Relaxed surfaces of Ti29N31 (P-1)

Miller indices refer to the conventional cell with roughly a = 6.7 Å, b = 6.7 Å, c = 14.0 Å, alpha = 90.0°, beta = 79.0°, gamma = 107.5°. A slab's termination, or an adsorbate's site, needn't be the most stable one. Unless it was free, the lattice is the bulk crystal's, which may come from another functional.

A (100) slab (62 N and 58 Ti atoms), relaxed in r2SCAN:
120
Lattice="6.6682 0 0 0.0162 13.984 0 0 0 26.9897" pbc="T T F"
N 1.162 10.552 7.399
N 5.824 2.945 7.605
Ti 6.044 9.882 7.703
N 4.06 9.384 7.772
Ti 4.029 2.272 7.916
N 2.05 1.788 7.982
Ti 2.118 8.922 8.049
N 6.664 8.172 8.166
Ti 0.116 1.334 8.251
N 4.653 0.56 8.373
N 2.674 6.969 8.539
Ti 4.649 7.584 8.553
N 0.674 13.381 8.762
Ti 2.657 13.955 8.752
Ti 0.7 6.4 8.925
N 5.345 5.743 8.964
Ti 1.356 11.455 9.094
Ti 5.361 12.807 9.113
N 3.36 12.116 9.169
Ti 6.005 3.877 9.285
Ti 3.329 5.183 9.315
N 1.346 4.508 9.381
N 6.01 10.802 9.505
N 4.003 3.186 9.713
Ti 3.967 10.282 9.686
Ti 1.957 2.656 9.906
N 2.016 9.546 9.938
N 0.013 1.924 10.148
Ti 0.012 8.913 10.215
Ti 4.706 1.299 10.425
N 4.689 8.259 10.402
N 2.684 0.643 10.603
Ti 2.71 7.643 10.644
N 0.698 6.997 10.808
Ti 0.738 13.913 10.878
N 5.359 13.353 10.995
Ti 5.396 6.288 11.103
N 3.341 5.715 11.2
N 1.342 12.046 11.288
Ti 3.274 12.68 11.292
N 5.997 4.422 11.486
Ti 1.255 5.071 11.481
Ti 6.08 11.463 11.606
Ti 4.063 3.825 11.811
N 4.019 10.828 11.77
N 2.018 3.187 11.986
Ti 1.996 10.233 11.96
Ti 6.66 2.652 12.163
N 0.017 9.54 12.211
N 4.679 1.909 12.415
Ti 4.659 8.973 12.373
Ti 2.615 1.216 12.602
N 2.687 8.265 12.621
N 0.671 0.709 12.789
Ti 0.646 7.563 12.801
N 5.348 7.07 13.002
Ti 5.47 13.98 12.977
Ti 3.463 6.318 13.189
N 3.422 13.388 13.204
N 1.421 5.744 13.412
N 5.954 12.048 13.578
N 3.953 4.404 13.785
Ti 3.912 11.475 13.801
Ti 1.905 3.812 14.013
N 2.027 10.722 13.987
N 0.02 3.099 14.201
Ti 0.061 10.23 14.189
Ti 4.744 2.593 14.388
N 4.689 9.527 14.369
N 2.68 1.9 14.575
Ti 2.716 8.82 14.616
Ti 0.699 1.156 14.827
N 0.69 8.252 14.778
N 5.341 0.622 15.003
Ti 5.379 7.559 15.03
N 3.357 6.964 15.22
Ti 3.312 13.967 15.179
Ti 1.295 6.329 15.384
Ti 6.12 12.721 15.509
N 1.378 13.37 15.504
Ti 4.101 5.112 15.697
N 6.033 5.747 15.701
N 4.034 12.078 15.79
Ti 1.979 11.504 15.887
N 2.016 4.44 15.994
Ti 6.637 3.879 16.111
N 6.677 10.795 16.182
Ti 4.665 10.149 16.346
N 4.675 3.166 16.387
Ti 2.653 2.51 16.564
N 2.686 9.533 16.587
N 0.678 1.884 16.841
Ti 0.695 8.879 16.774
Ti 5.402 1.152 17.084
N 5.36 8.247 17.052
N 3.356 0.622 17.277
Ti 3.408 7.51 17.303
N 1.365 6.99 17.485
N 6.029 13.285 17.609
Ti 4.047 12.61 17.675
Ti 1.37 13.916 17.704
N 4.015 5.676 17.821
Ti 2.014 4.985 17.877
Ti 6.019 6.338 17.896
N 2.03 12.05 18.026
Ti 6.675 11.392 18.065
Ti 4.719 3.837 18.238
N 0.032 4.411 18.228
Ti 2.726 10.209 18.437
N 4.701 10.823 18.451
N 2.706 3.249 18.617
Ti 0.575 2.474 18.738
N 0.711 9.62 18.823
Ti 5.257 8.87 18.941
N 5.309 2.02 19.008
Ti 3.33 1.537 19.074
N 3.315 8.409 19.217
Ti 1.331 7.91 19.287
N 1.535 0.864 19.385
N 6.214 7.24 19.591

A (-122) slab (124 N and 116 Ti atoms), relaxed in r2SCAN:
240
Lattice="13.0036 0 0 1.3577 15.4259 0 0 0 27.3364" pbc="T T F"
Ti 6.249 4.722 7.435
N 8.07 5.182 7.575
N 6.389 2.868 7.701
N 4.708 0.239 7.868
Ti 10.049 5.436 8.065
Ti 6.577 0.911 8.216
Ti 8.379 3.21 8.248
N 10.385 3.562 8.208
N 12.033 5.956 8.165
Ti 6.497 13.823 8.322
N 8.644 1.174 8.395
N 8.337 14.212 8.51
Ti 1.025 6.271 8.607
N 6.693 11.832 8.556
N 3.017 6.773 8.691
N 4.964 9.262 8.727
Ti 12.291 3.985 8.777
Ti 10.625 1.632 8.872
N 1.362 4.406 8.853
N 12.684 1.968 8.967
Ti 4.954 7.389 8.998
Ti 6.803 9.854 9.019
N 10.697 12.574 9.007
Ti 10.31 14.626 8.966
Ti 3.389 4.81 9.133
Ti 8.694 12.197 9.076
N 12.343 14.999 9.093
N 5.522 5.246 9.226
N 8.94 10.194 9.218
N 7.239 7.751 9.284
Ti 1.675 2.416 9.392
Ti 12.964 0.003 9.519
N 3.713 2.787 9.459
N 2.012 0.363 9.601
Ti 4.031 0.743 9.578
Ti 7.619 5.734 9.599
Ti 12.579 12.979 9.614
Ti 5.705 3.175 9.706
Ti 9.23 8.29 9.684
Ti 10.948 10.635 9.701
N 1.678 13.39 9.718
N 9.62 6.151 9.837
N 12.998 10.972 9.815
N 11.294 8.569 9.876
Ti 3.675 13.765 10.037
N 6.169 1.153 10.128
N 7.846 3.613 10.054
Ti 11.609 6.509 10.145
Ti 1.994 11.4 10.238
N 5.816 14.156 10.191
Ti 13.286 9.032 10.305
N 4.01 11.77 10.342
N 2.317 9.344 10.437
Ti 8.279 1.647 10.491
N 0.674 6.85 10.473
Ti 4.338 9.735 10.525
Ti 6.021 12.098 10.538
N 12.059 4.403 10.639
Ti 7.912 14.512 10.607
N 10.297 1.89 10.781
Ti 2.704 7.306 10.752
N 9.933 14.986 10.833
N 8.16 12.515 10.938
Ti 1.116 4.819 11.022
N 3.126 5.164 11.041
N 4.766 7.633 10.992
N 6.476 10.085 10.956
Ti 12.262 2.375 11.081
Ti 11.954 15.241 11.204
N 1.365 2.738 11.305
Ti 5.133 5.533 11.329
Ti 6.818 8.024 11.316
Ti 8.591 10.554 11.327
N 12.663 0.308 11.443
N 12.362 13.303 11.547
Ti 3.418 3.147 11.639
N 8.889 8.433 11.628
N 10.614 10.82 11.624
N 7.196 6 11.679
Ti 1.736 0.679 11.783
N 5.486 3.536 11.792
N 3.774 1.09 11.923
Ti 9.269 6.293 11.884
Ti 12.588 11.326 11.927
Ti 1.434 13.721 11.911
Ti 7.602 3.945 12.027
Ti 10.942 8.746 11.993
N 3.447 14.085 11.972
Ti 5.805 1.509 12.172
N 12.996 9.219 12.244
N 1.679 11.682 12.199
N 11.302 6.76 12.282
Ti 5.455 14.461 12.284
N 9.556 4.329 12.437
N 7.86 1.883 12.517
Ti 2.063 9.668 12.54
Ti 3.726 12.102 12.505
Ti 11.543 4.721 12.606
Ti 13.411 7.086 12.552
N 7.524 14.888 12.626
Ti 9.909 2.316 12.744
N 4.093 10 12.719
N 5.807 12.448 12.684
N 2.37 7.622 12.806
Ti 9.592 15.209 12.817
Ti 7.935 12.843 12.935
N 0.605 5.123 12.977
Ti 6.111 10.419 13.011
N 11.971 2.684 13.121
Ti 4.395 7.858 13.089
N 10.259 0.241 13.219
Ti 1.053 3.176 13.294
N 8.185 10.784 13.343
N 4.87 5.911 13.438
N 6.483 8.348 13.357
N 9.877 13.239 13.369
Ti 12.357 0.567 13.484
Ti 11.88 13.592 13.548
N 3.09 3.401 13.609
Ti 10.238 11.224 13.61
N 1.348 1.094 13.728
Ti 8.561 8.697 13.726
Ti 6.919 6.329 13.788
Ti 5.084 3.928 13.852
N 13.929 14.01 13.899
Ti 3.385 1.319 14.042
N 8.922 6.682 13.967
N 10.614 9.137 13.994
N 12.316 11.573 13.979
N 7.182 4.254 14.117
N 5.471 1.81 14.216
Ti 1.401 12.063 14.247
Ti 12.688 9.502 14.326
Ti 10.864 7.078 14.401
N 5.19 14.798 14.36
Ti 9.207 4.711 14.519
N 3.425 12.298 14.531
Ti 7.532 2.179 14.593
N 1.703 9.921 14.618
N 11.275 5.033 14.71
N 12.993 7.473 14.652
Ti 7.256 15.2 14.731
N 9.582 2.612 14.82
Ti 2.07 7.819 14.832
Ti 3.732 10.253 14.796
Ti 5.388 12.834 14.784
N 7.886 0.166 14.899
Ti 13.344 5.459 15.053
N 4.117 8.238 15.138
N 5.804 10.701 15.092
N 7.497 13.161 15.054
Ti 11.637 2.986 15.165
Ti 9.839 0.55 15.309
Ti 7.857 11.174 15.344
N 0.664 3.405 15.413
N 2.348 5.836 15.364
Ti 4.362 6.2 15.426
Ti 6.211 8.595 15.409
N 11.955 0.959 15.544
Ti 9.531 13.628 15.452
Ti 2.702 3.816 15.553
Ti 1.02 1.348 15.697
N 8.185 9.101 15.712
N 9.91 11.488 15.708
N 11.603 13.921 15.657
N 6.437 6.618 15.79
N 4.779 4.186 15.894
N 3.073 1.756 16.031
Ti 10.209 9.367 16.01
Ti 11.982 11.897 16.02
Ti 13.666 14.388 16.007
Ti 6.845 4.68 16.133
Ti 5.179 2.119 16.255
N 14.033 12.288 16.345
N 2.67 14.757 16.295
Ti 4.68 15.101 16.314
N 10.639 7.405 16.399
N 12.324 9.835 16.38
N 8.866 4.935 16.503
N 7.144 2.605 16.556
Ti 3.092 12.615 16.584
N 5.383 0.092 16.698
Ti 10.887 5.409 16.73
Ti 9.163 2.848 16.845
Ti 12.778 7.823 16.798
Ti 1.458 10.185 16.811
N 3.479 10.576 16.899
N 5.122 13.07 16.864
N 1.785 8.151 16.994
Ti 5.513 10.889 17.032
N 12.983 5.765 17.145
Ti 3.802 8.521 17.098
N 11.272 3.342 17.208
Ti 7.191 13.411 17.191
N 9.595 0.882 17.282
Ti 2.121 6.156 17.299
N 5.801 8.949 17.522
N 7.505 11.352 17.461
N 9.179 13.77 17.499
Ti 11.736 1.32 17.631
N 4.118 6.531 17.619
Ti 7.851 9.286 17.636
N 2.426 4.132 17.735
Ti 6.22 6.942 17.722
Ti 9.569 11.631 17.652
Ti 11.18 14.187 17.737
Ti 0.407 3.752 17.758
Ti 4.478 4.492 17.817
N 0.725 1.708 17.877
Ti 2.763 2.079 17.944
N 9.859 9.727 18.119
N 11.56 12.17 18.053
N 13.277 14.675 18.11
N 6.456 4.922 18.243
Ti 2.407 15.11 18.203
N 8.102 7.347 18.329
Ti 10.105 7.724 18.26
Ti 11.996 10.067 18.317
Ti 13.845 12.532 18.339
N 4.758 2.527 18.369
Ti 8.489 5.295 18.371
N 3.076 0.089 18.484
Ti 6.817 2.862 18.464
Ti 5.15 0.509 18.559
N 13.836 10.659 18.609
N 2.779 13.148 18.646
Ti 4.771 13.649 18.729
N 10.462 5.709 18.826
N 12.106 8.088 18.781
N 8.798 3.321 18.941
Ti 12.302 6.098 19.014
N 7.056 0.933 19.128
Ti 9.062 1.285 19.088
Ti 10.865 3.584 19.121
N 6.766 13.965 19.171
Ti 8.75 14.485 19.272
N 12.734 4.256 19.468
N 11.052 1.627 19.636
N 10.73 14.738 19.761
Ti 12.55 15.199 19.902
